Relaxed structures from a DFT study of the reaction SiHCl3(g) → SiHCl2* + Cl* (dissociative adsorption; the two halves go to the two atoms of one dimer) at whichever two nearby dimer atoms give the lowest path (bare Si and bare Si) on clean Si(001)-2×1, strained by −1.5% in its plane

They can include metastable forms and reference structures, such as a clean host or a free molecule. Learned potentials proposed many of the starting structures, and made any amorphous part.

A slab (Cl3H33Si113), relaxed in r2SCAN+rVV10 with the first 64 atoms held:
149
Lattice="15.1441 0 0 0 15.1441 0 0 0 27.5" pbc="T T F"
H 1.893 0.771 6
H 5.679 0.771 6
H 9.465 0.771 6
H 13.251 0.771 6
H 1.893 3.015 6
H 5.679 3.015 6
H 9.465 3.015 6
H 13.251 3.015 6
H 1.893 4.557 6
H 5.679 4.557 6
H 9.465 4.557 6
H 13.251 4.557 6
H 1.893 6.801 6
H 5.679 6.801 6
H 9.465 6.801 6
H 13.251 6.801 6
H 1.893 8.343 6
H 5.679 8.343 6
H 9.465 8.343 6
H 13.251 8.343 6
H 1.893 10.587 6
H 5.679 10.587 6
H 9.465 10.587 6
H 13.251 10.587 6
H 1.893 12.129 6
H 5.679 12.129 6
H 9.465 12.129 6
H 13.251 12.129 6
H 1.893 14.373 6
H 5.679 14.373 6
H 9.465 14.373 6
H 13.251 14.373 6
Si 1.893 1.893 6.98
Si 5.679 1.893 6.98
Si 9.465 1.893 6.98
Si 13.251 1.893 6.98
Si 1.893 5.679 6.98
Si 5.679 5.679 6.98
Si 9.465 5.679 6.98
Si 13.251 5.679 6.98
Si 1.893 9.465 6.98
Si 5.679 9.465 6.98
Si 9.465 9.465 6.98
Si 13.251 9.465 6.98
Si 1.893 13.251 6.98
Si 5.679 13.251 6.98
Si 9.465 13.251 6.98
Si 13.251 13.251 6.98
Si 0 1.893 8.354
Si 3.786 1.893 8.354
Si 7.572 1.893 8.354
Si 11.358 1.893 8.354
Si 0 5.679 8.354
Si 3.786 5.679 8.354
Si 7.572 5.679 8.354
Si 11.358 5.679 8.354
Si 0 9.465 8.354
Si 3.786 9.465 8.354
Si 7.572 9.465 8.354
Si 11.358 9.465 8.354
Si 0 13.251 8.354
Si 3.786 13.251 8.354
Si 7.572 13.251 8.354
Si 11.358 13.251 8.354
Si 3.851 0 9.727
Si 7.556 0 9.726
Si 11.424 0 9.726
Si 15.129 0 9.726
Si 3.803 3.786 9.725
Si 7.509 3.786 9.725
Si 11.375 3.785 9.724
Si 15.079 3.786 9.723
Si 3.849 7.572 9.726
Si 7.555 7.572 9.725
Si 11.421 7.572 9.725
Si 15.125 7.574 9.723
Si 3.803 11.358 9.726
Si 7.507 11.358 9.726
Si 11.374 11.358 9.725
Si 15.08 11.358 9.726
Si 1.922 0.004 11.005
Si 1.863 3.787 10.997
Si 9.438 3.78 11
Si 1.917 7.578 10.998
Si 9.493 7.568 11.002
Si 1.865 11.36 11.004
Si 9.436 11.354 11.002
Si 9.495 15.141 11.002
Si 5.71 0.001 11.196
Si 13.283 0 11.194
Si 5.65 3.786 11.193
Si 13.22 3.785 11.191
Si 5.709 7.571 11.194
Si 13.28 7.573 11.192
Si 5.648 11.358 11.196
Si 13.22 11.36 11.193
Si 1.895 1.898 12.35
Si 9.467 1.889 12.35
Si 1.887 5.684 12.335
Si 9.466 5.672 12.344
Si 9.463 9.46 12.349
Si 9.465 13.247 12.347
Si 1.895 13.254 12.348
Si 1.892 9.466 12.352
Si 5.682 1.895 12.615
Si 13.258 1.894 12.613
Si 5.681 5.678 12.613
Si 13.251 5.678 12.608
Si 5.679 9.463 12.615
Si 13.246 9.467 12.611
Si 5.68 13.252 12.615
Si 13.252 13.252 12.615
Si 3.689 1.788 13.888
Si 11.268 1.778 13.888
Si 0.101 2.014 13.896
Si 7.671 2.006 13.895
Si 0.095 5.558 13.882
Si 7.673 5.562 13.887
Si 3.679 5.79 13.865
Si 11.264 5.796 13.886
Si 3.69 9.353 13.896
Si 11.259 9.351 13.892
Si 0.089 9.584 13.889
Si 7.667 9.574 13.893
Si 0.099 13.143 13.891
Si 7.67 13.137 13.891
Si 3.691 13.368 13.893
Si 11.261 13.363 13.891
Si 0.992 0.007 14.629
Si 8.562 -0.001 14.63
Si 10.382 3.787 14.623
Si 0.969 7.57 14.614
Si 8.561 7.567 14.628
Si 2.798 11.361 14.632
Si 10.367 11.358 14.63
Si 2.806 3.793 14.652
Si 3.207 0.008 15.389
Si 10.777 0 15.389
Si 0.576 3.793 15.407
Si 8.171 3.788 15.387
Si 3.181 7.56 15.37
Si 10.777 7.57 15.393
Si 0.583 11.361 15.389
Si 8.152 11.356 15.392
Cl 4.632 3.909 17.202
Cl 6.39 6.753 17.368
Si 5.027 5.582 18.321
H 3.784 6.325 18.53
Cl 5.805 4.975 20.09

A slab (Cl3H33Si113), relaxed in r2SCAN+rVV10 with the first 64 atoms held:
149
Lattice="15.1441 0 0 0 15.1441 0 0 0 27.5" pbc="T T F"
H 1.893 0.771 6
H 5.679 0.771 6
H 9.465 0.771 6
H 13.251 0.771 6
H 1.893 3.015 6
H 5.679 3.015 6
H 9.465 3.015 6
H 13.251 3.015 6
H 1.893 4.557 6
H 5.679 4.557 6
H 9.465 4.557 6
H 13.251 4.557 6
H 1.893 6.801 6
H 5.679 6.801 6
H 9.465 6.801 6
H 13.251 6.801 6
H 1.893 8.343 6
H 5.679 8.343 6
H 9.465 8.343 6
H 13.251 8.343 6
H 1.893 10.587 6
H 5.679 10.587 6
H 9.465 10.587 6
H 13.251 10.587 6
H 1.893 12.129 6
H 5.679 12.129 6
H 9.465 12.129 6
H 13.251 12.129 6
H 1.893 14.373 6
H 5.679 14.373 6
H 9.465 14.373 6
H 13.251 14.373 6
Si 1.893 1.893 6.98
Si 5.679 1.893 6.98
Si 9.465 1.893 6.98
Si 13.251 1.893 6.98
Si 1.893 5.679 6.98
Si 5.679 5.679 6.98
Si 9.465 5.679 6.98
Si 13.251 5.679 6.98
Si 1.893 9.465 6.98
Si 5.679 9.465 6.98
Si 9.465 9.465 6.98
Si 13.251 9.465 6.98
Si 1.893 13.251 6.98
Si 5.679 13.251 6.98
Si 9.465 13.251 6.98
Si 13.251 13.251 6.98
Si 0 1.893 8.354
Si 3.786 1.893 8.354
Si 7.572 1.893 8.354
Si 11.358 1.893 8.354
Si 0 5.679 8.354
Si 3.786 5.679 8.354
Si 7.572 5.679 8.354
Si 11.358 5.679 8.354
Si 0 9.465 8.354
Si 3.786 9.465 8.354
Si 7.572 9.465 8.354
Si 11.358 9.465 8.354
Si 0 13.251 8.354
Si 3.786 13.251 8.354
Si 7.572 13.251 8.354
Si 11.358 13.251 8.354
Si 3.851 0 9.726
Si 7.555 0 9.726
Si 11.422 0 9.726
Si 15.128 0 9.726
Si 3.802 3.786 9.726
Si 7.507 3.787 9.727
Si 11.373 3.786 9.726
Si 15.079 3.786 9.726
Si 3.849 7.572 9.725
Si 7.554 7.572 9.725
Si 11.423 7.571 9.723
Si 15.127 7.571 9.724
Si 3.803 11.358 9.725
Si 7.509 11.358 9.726
Si 11.377 11.36 9.723
Si 15.081 11.358 9.725
Si 9.493 0.002 11.004
Si 1.864 3.784 11.002
Si 9.436 3.789 11.005
Si 1.919 7.567 11
Si 9.495 7.574 10.997
Si 1.865 11.355 11.001
Si 9.441 11.364 10.998
Si 1.922 15.141 11.003
Si 5.709 0 11.196
Si 13.282 0.001 11.193
Si 5.648 3.787 11.196
Si 13.219 3.786 11.194
Si 5.708 7.572 11.193
Si 13.282 7.57 11.191
Si 5.649 11.358 11.194
Si 13.221 11.359 11.192
Si 1.892 1.89 12.347
Si 9.463 1.895 12.35
Si 1.891 5.676 12.35
Si 9.463 5.684 12.348
Si 1.892 9.459 12.343
Si 9.47 9.471 12.336
Si 1.895 13.247 12.349
Si 9.465 13.252 12.35
Si 5.678 1.894 12.614
Si 13.25 1.893 12.614
Si 5.676 5.682 12.616
Si 13.244 5.679 12.614
Si 5.677 9.465 12.612
Si 13.251 9.464 12.607
Si 5.68 13.249 12.616
Si 13.256 13.252 12.612
Si 3.688 1.782 13.891
Si 11.259 1.785 13.893
Si 0.096 2.002 13.891
Si 7.666 2.008 13.894
Si 0.09 5.561 13.889
Si 7.669 5.573 13.888
Si 3.687 5.796 13.896
Si 11.255 5.8 13.895
Si 11.263 9.343 13.883
Si 3.685 9.351 13.885
Si 0.094 9.578 13.884
Si 7.679 9.575 13.867
Si 0.099 13.133 13.892
Si 7.668 13.138 13.896
Si 3.691 13.362 13.894
Si 11.267 13.369 13.888
Si 8.559 0.002 14.632
Si 2.796 3.788 14.631
Si 10.364 3.792 14.63
Si 0.975 7.569 14.621
Si 8.553 7.578 14.649
Si 2.796 11.355 14.629
Si 10.389 11.356 14.614
Si 0.99 15.14 14.63
Si 3.205 0 15.39
Si 10.775 0.002 15.389
Si 0.581 3.783 15.389
Si 8.149 3.793 15.39
Si 3.186 7.578 15.386
Si 10.781 7.578 15.406
Si 8.177 11.345 15.371
Si 0.581 11.352 15.394
Cl 6.658 7.734 17.194
Cl 4.945 10.607 17.371
Si 6.277 9.399 18.327
H 7.531 10.118 18.559
Cl 5.467 8.79 20.081

A slab (Cl3H33Si113), relaxed in r2SCAN+rVV10 with the first 64 atoms held:
149
Lattice="15.1441 0 0 0 15.1441 0 0 0 27.5" pbc="T T F"
H 1.893 0.771 6
H 5.679 0.771 6
H 9.465 0.771 6
H 13.251 0.771 6
H 1.893 3.015 6
H 5.679 3.015 6
H 9.465 3.015 6
H 13.251 3.015 6
H 1.893 4.557 6
H 5.679 4.557 6
H 9.465 4.557 6
H 13.251 4.557 6
H 1.893 6.801 6
H 5.679 6.801 6
H 9.465 6.801 6
H 13.251 6.801 6
H 1.893 8.343 6
H 5.679 8.343 6
H 9.465 8.343 6
H 13.251 8.343 6
H 1.893 10.587 6
H 5.679 10.587 6
H 9.465 10.587 6
H 13.251 10.587 6
H 1.893 12.129 6
H 5.679 12.129 6
H 9.465 12.129 6
H 13.251 12.129 6
H 1.893 14.373 6
H 5.679 14.373 6
H 9.465 14.373 6
H 13.251 14.373 6
Si 1.893 1.893 6.98
Si 5.679 1.893 6.98
Si 9.465 1.893 6.98
Si 13.251 1.893 6.98
Si 1.893 5.679 6.98
Si 5.679 5.679 6.98
Si 9.465 5.679 6.98
Si 13.251 5.679 6.98
Si 1.893 9.465 6.98
Si 5.679 9.465 6.98
Si 9.465 9.465 6.98
Si 13.251 9.465 6.98
Si 1.893 13.251 6.98
Si 5.679 13.251 6.98
Si 9.465 13.251 6.98
Si 13.251 13.251 6.98
Si 0 1.893 8.354
Si 3.786 1.893 8.354
Si 7.572 1.893 8.354
Si 11.358 1.893 8.354
Si 0 5.679 8.354
Si 3.786 5.679 8.354
Si 7.572 5.679 8.354
Si 11.358 5.679 8.354
Si 0 9.465 8.354
Si 3.786 9.465 8.354
Si 7.572 9.465 8.354
Si 11.358 9.465 8.354
Si 0 13.251 8.354
Si 3.786 13.251 8.354
Si 7.572 13.251 8.354
Si 11.358 13.251 8.354
Si 3.851 0 9.726
Si 7.555 0 9.726
Si 11.42 0 9.726
Si 15.126 0 9.726
Si 3.803 3.786 9.726
Si 7.51 3.786 9.727
Si 11.375 3.785 9.725
Si 15.079 3.786 9.726
Si 3.85 7.572 9.724
Si 7.555 7.572 9.724
Si 11.423 7.572 9.723
Si 15.127 7.572 9.725
Si 3.803 11.358 9.725
Si 7.509 11.358 9.726
Si 11.377 11.359 9.724
Si 15.08 11.358 9.726
Si 1.921 0 11
Si 9.492 0 11.005
Si 1.864 3.786 11.001
Si 9.44 3.785 11.004
Si 1.922 7.572 11.001
Si 9.495 7.571 10.997
Si 1.865 11.357 11.001
Si 9.44 11.361 11
Si 5.709 0 11.195
Si 13.279 0.001 11.194
Si 5.65 3.786 11.194
Si 13.22 3.787 11.195
Si 5.708 7.572 11.192
Si 13.28 7.572 11.192
Si 5.649 11.358 11.194
Si 13.221 11.358 11.194
Si 1.89 1.892 12.346
Si 1.891 5.679 12.347
Si 9.465 5.679 12.342
Si 1.893 9.464 12.348
Si 9.466 9.467 12.335
Si 1.892 13.251 12.346
Si 9.462 1.892 12.351
Si 9.461 13.25 12.351
Si 5.679 1.893 12.614
Si 13.247 1.894 12.614
Si 5.68 5.679 12.613
Si 13.246 5.681 12.614
Si 5.679 9.464 12.611
Si 13.246 9.464 12.611
Si 5.679 13.25 12.615
Si 13.248 13.251 12.614
Si 3.687 1.781 13.888
Si 11.258 1.785 13.894
Si 0.094 2.005 13.89
Si 7.667 2.008 13.896
Si 0.094 5.566 13.889
Si 7.68 5.568 13.872
Si 3.689 5.793 13.889
Si 11.255 5.799 13.891
Si 11.254 9.348 13.884
Si 3.69 9.353 13.891
Si 0.094 9.576 13.889
Si 7.682 9.57 13.864
Si 0.095 13.138 13.889
Si 7.666 13.134 13.897
Si 3.687 13.364 13.89
Si 11.259 13.365 13.894
Si 0.987 -0.001 14.629
Si 8.556 -0.001 14.634
Si 2.795 3.787 14.627
Si 10.365 3.793 14.629
Si 0.986 7.571 14.631
Si 2.795 11.358 14.629
Si 10.367 11.356 14.622
Si 8.505 7.57 14.719
Si 3.202 0.001 15.389
Si 10.771 0.002 15.389
Si 0.581 3.786 15.388
Si 8.151 3.796 15.387
Si 3.202 7.572 15.39
Si 10.783 7.576 15.4
Si 8.152 11.341 15.381
Si 0.579 11.357 15.387
Cl 7.129 7.597 17.068
H 9.476 8.985 18.025
Si 8.567 7.954 18.525
Cl 9.519 6.217 18.911
Cl 7.571 8.597 20.164

A slab (Cl3H33Si113), relaxed in r2SCAN+rVV10 with the first 64 atoms held:
149
Lattice="15.1441 0 0 0 15.1441 0 0 0 27.5" pbc="T T F"
H 1.893 0.771 6
H 5.679 0.771 6
H 9.465 0.771 6
H 13.251 0.771 6
H 1.893 3.015 6
H 5.679 3.015 6
H 9.465 3.015 6
H 13.251 3.015 6
H 1.893 4.557 6
H 5.679 4.557 6
H 9.465 4.557 6
H 13.251 4.557 6
H 1.893 6.801 6
H 5.679 6.801 6
H 9.465 6.801 6
H 13.251 6.801 6
H 1.893 8.343 6
H 5.679 8.343 6
H 9.465 8.343 6
H 13.251 8.343 6
H 1.893 10.587 6
H 5.679 10.587 6
H 9.465 10.587 6
H 13.251 10.587 6
H 1.893 12.129 6
H 5.679 12.129 6
H 9.465 12.129 6
H 13.251 12.129 6
H 1.893 14.373 6
H 5.679 14.373 6
H 9.465 14.373 6
H 13.251 14.373 6
Si 1.893 1.893 6.98
Si 5.679 1.893 6.98
Si 9.465 1.893 6.98
Si 13.251 1.893 6.98
Si 1.893 5.679 6.98
Si 5.679 5.679 6.98
Si 9.465 5.679 6.98
Si 13.251 5.679 6.98
Si 1.893 9.465 6.98
Si 5.679 9.465 6.98
Si 9.465 9.465 6.98
Si 13.251 9.465 6.98
Si 1.893 13.251 6.98
Si 5.679 13.251 6.98
Si 9.465 13.251 6.98
Si 13.251 13.251 6.98
Si 0 1.893 8.354
Si 3.786 1.893 8.354
Si 7.572 1.893 8.354
Si 11.358 1.893 8.354
Si 0 5.679 8.354
Si 3.786 5.679 8.354
Si 7.572 5.679 8.354
Si 11.358 5.679 8.354
Si 0 9.465 8.354
Si 3.786 9.465 8.354
Si 7.572 9.465 8.354
Si 11.358 9.465 8.354
Si 0 13.251 8.354
Si 3.786 13.251 8.354
Si 7.572 13.251 8.354
Si 11.358 13.251 8.354
Si 3.85 0 9.727
Si 7.56 0.001 9.73
Si 11.422 0 9.729
Si 15.125 0.001 9.729
Si 3.805 3.785 9.724
Si 7.512 3.786 9.729
Si 11.374 3.785 9.726
Si 15.087 3.784 9.722
Si 3.846 7.572 9.725
Si 7.54 7.573 9.719
Si 11.415 7.572 9.722
Si 15.129 7.572 9.725
Si 3.808 11.359 9.724
Si 7.515 11.357 9.731
Si 11.375 11.359 9.727
Si 15.087 11.36 9.723
Si 1.92 0 11.004
Si 9.498 0.003 11.014
Si 1.869 3.786 11.002
Si 9.441 3.786 11.011
Si 1.919 7.572 11.005
Si 9.479 7.573 10.984
Si 1.871 11.359 11.001
Si 9.444 11.354 11.017
Si 5.709 0 11.196
Si 13.278 0.003 11.202
Si 5.648 3.786 11.193
Si 13.227 3.775 11.184
Si 5.7 7.573 11.197
Si 13.276 7.571 11.184
Si 5.651 11.357 11.195
Si 13.228 11.368 11.185
Si 1.892 1.894 12.348
Si 1.893 5.676 12.348
Si 9.422 5.692 12.326
Si 9.433 9.448 12.34
Si 1.896 9.468 12.345
Si 1.893 13.25 12.347
Si 9.466 1.897 12.367
Si 9.466 13.251 12.359
Si 5.676 1.893 12.613
Si 13.248 1.897 12.626
Si 5.674 5.676 12.613
Si 13.275 5.67 12.589
Si 5.677 9.469 12.616
Si 13.276 9.471 12.591
Si 5.677 13.251 12.615
Si 13.252 13.251 12.621
Si 11.258 5.698 13.807
Si 11.273 9.446 13.832
Si 3.687 1.785 13.891
Si 11.261 1.786 13.92
Si 0.099 2.007 13.895
Si 7.66 2.005 13.9
Si 0.102 5.56 13.89
Si 7.672 5.596 13.874
Si 3.687 5.794 13.893
Si 3.688 9.355 13.893
Si 7.676 9.537 13.881
Si 0.105 9.578 13.885
Si 0.1 13.135 13.894
Si 7.666 13.145 13.899
Si 3.687 13.362 13.892
Si 11.264 13.376 13.908
Si 0.99 -0.001 14.632
Si 8.557 0.005 14.643
Si 2.797 3.79 14.636
Si 0.98 7.569 14.631
Si 2.79 11.358 14.632
Si 10.321 11.399 14.645
Si 10.312 3.762 14.67
Si 8.199 7.564 15.036
Si 10.599 7.567 15.053
Si 3.206 0.001 15.388
Si 10.774 0.004 15.406
Si 0.579 3.787 15.398
Si 8.092 3.804 15.385
Si 3.197 7.574 15.392
Si 8.116 11.341 15.374
Si 0.576 11.353 15.395
Cl 7.5 7.557 16.995
Cl 13.568 7.731 17.053
Si 11.535 7.371 17.174
Cl 11.244 5.438 17.813
H 11.013 8.273 18.22

A slab (Cl3H33Si113), relaxed in r2SCAN+rVV10 with the first 64 atoms held:
149
Lattice="15.1441 0 0 0 15.1441 0 0 0 27.5" pbc="T T F"
H 1.893 0.771 6
H 5.679 0.771 6
H 9.465 0.771 6
H 13.251 0.771 6
H 1.893 3.015 6
H 5.679 3.015 6
H 9.465 3.015 6
H 13.251 3.015 6
H 1.893 4.557 6
H 5.679 4.557 6
H 9.465 4.557 6
H 13.251 4.557 6
H 1.893 6.801 6
H 5.679 6.801 6
H 9.465 6.801 6
H 13.251 6.801 6
H 1.893 8.343 6
H 5.679 8.343 6
H 9.465 8.343 6
H 13.251 8.343 6
H 1.893 10.587 6
H 5.679 10.587 6
H 9.465 10.587 6
H 13.251 10.587 6
H 1.893 12.129 6
H 5.679 12.129 6
H 9.465 12.129 6
H 13.251 12.129 6
H 1.893 14.373 6
H 5.679 14.373 6
H 9.465 14.373 6
H 13.251 14.373 6
Si 1.893 1.893 6.98
Si 5.679 1.893 6.98
Si 9.465 1.893 6.98
Si 13.251 1.893 6.98
Si 1.893 5.679 6.98
Si 5.679 5.679 6.98
Si 9.465 5.679 6.98
Si 13.251 5.679 6.98
Si 1.893 9.465 6.98
Si 5.679 9.465 6.98
Si 9.465 9.465 6.98
Si 13.251 9.465 6.98
Si 1.893 13.251 6.98
Si 5.679 13.251 6.98
Si 9.465 13.251 6.98
Si 13.251 13.251 6.98
Si 0 1.893 8.354
Si 3.786 1.893 8.354
Si 7.572 1.893 8.354
Si 11.358 1.893 8.354
Si 0 5.679 8.354
Si 3.786 5.679 8.354
Si 7.572 5.679 8.354
Si 11.358 5.679 8.354
Si 0 9.465 8.354
Si 3.786 9.465 8.354
Si 7.572 9.465 8.354
Si 11.358 9.465 8.354
Si 0 13.251 8.354
Si 3.786 13.251 8.354
Si 7.572 13.251 8.354
Si 11.358 13.251 8.354
Si 3.85 0 9.726
Si 7.56 0.001 9.73
Si 11.422 0 9.729
Si 15.125 0 9.73
Si 3.804 3.785 9.724
Si 7.51 3.786 9.728
Si 11.374 3.784 9.726
Si 15.086 3.784 9.722
Si 3.847 7.572 9.725
Si 7.54 7.573 9.719
Si 11.416 7.572 9.721
Si 15.129 7.572 9.725
Si 3.807 11.359 9.724
Si 7.514 11.357 9.73
Si 11.375 11.359 9.727
Si 15.087 11.36 9.723
Si 1.921 0.001 11.003
Si 9.499 0.003 11.013
Si 1.868 3.786 11.002
Si 9.44 3.785 11.009
Si 1.92 7.572 11.005
Si 9.479 7.574 10.983
Si 1.87 11.361 11
Si 9.443 11.354 11.015
Si 5.709 0 11.195
Si 13.278 0.002 11.203
Si 5.647 3.786 11.193
Si 13.227 3.774 11.184
Si 5.7 7.572 11.197
Si 13.276 7.572 11.184
Si 5.651 11.357 11.195
Si 13.227 11.368 11.186
Si 1.892 1.894 12.349
Si 1.892 5.677 12.349
Si 9.42 5.691 12.325
Si 9.43 9.45 12.339
Si 1.895 9.47 12.345
Si 1.893 13.252 12.347
Si 9.465 1.898 12.367
Si 9.465 13.251 12.359
Si 5.676 1.894 12.613
Si 13.248 1.896 12.627
Si 5.673 5.676 12.613
Si 13.274 5.67 12.589
Si 5.677 9.468 12.616
Si 13.275 9.471 12.593
Si 5.677 13.251 12.614
Si 13.251 13.25 12.623
Si 11.257 5.697 13.804
Si 11.269 9.443 13.831
Si 3.688 1.784 13.891
Si 11.259 1.784 13.92
Si 0.1 2.007 13.896
Si 7.66 2.008 13.9
Si 0.101 5.559 13.891
Si 7.67 5.595 13.874
Si 3.686 5.795 13.893
Si 3.687 9.352 13.892
Si 7.674 9.539 13.882
Si 0.106 9.579 13.886
Si 0.1 13.134 13.895
Si 7.664 13.144 13.897
Si 3.688 13.364 13.892
Si 11.261 13.374 13.909
Si 0.993 -0.001 14.631
Si 8.551 0.005 14.643
Si 2.797 3.79 14.636
Si 0.981 7.568 14.632
Si 2.795 11.357 14.631
Si 10.315 11.396 14.643
Si 10.311 3.761 14.667
Si 8.195 7.563 15.035
Si 10.595 7.564 15.052
Si 3.207 0.002 15.389
Si 10.767 0.002 15.404
Si 0.581 3.786 15.399
Si 8.091 3.805 15.39
Si 3.198 7.574 15.395
Si 8.11 11.342 15.377
Si 0.581 11.353 15.396
Cl 7.499 7.555 16.995
Cl 13.552 7.842 17.043
Si 11.542 7.374 17.17
Cl 11.351 5.418 17.779
H 10.982 8.228 18.236
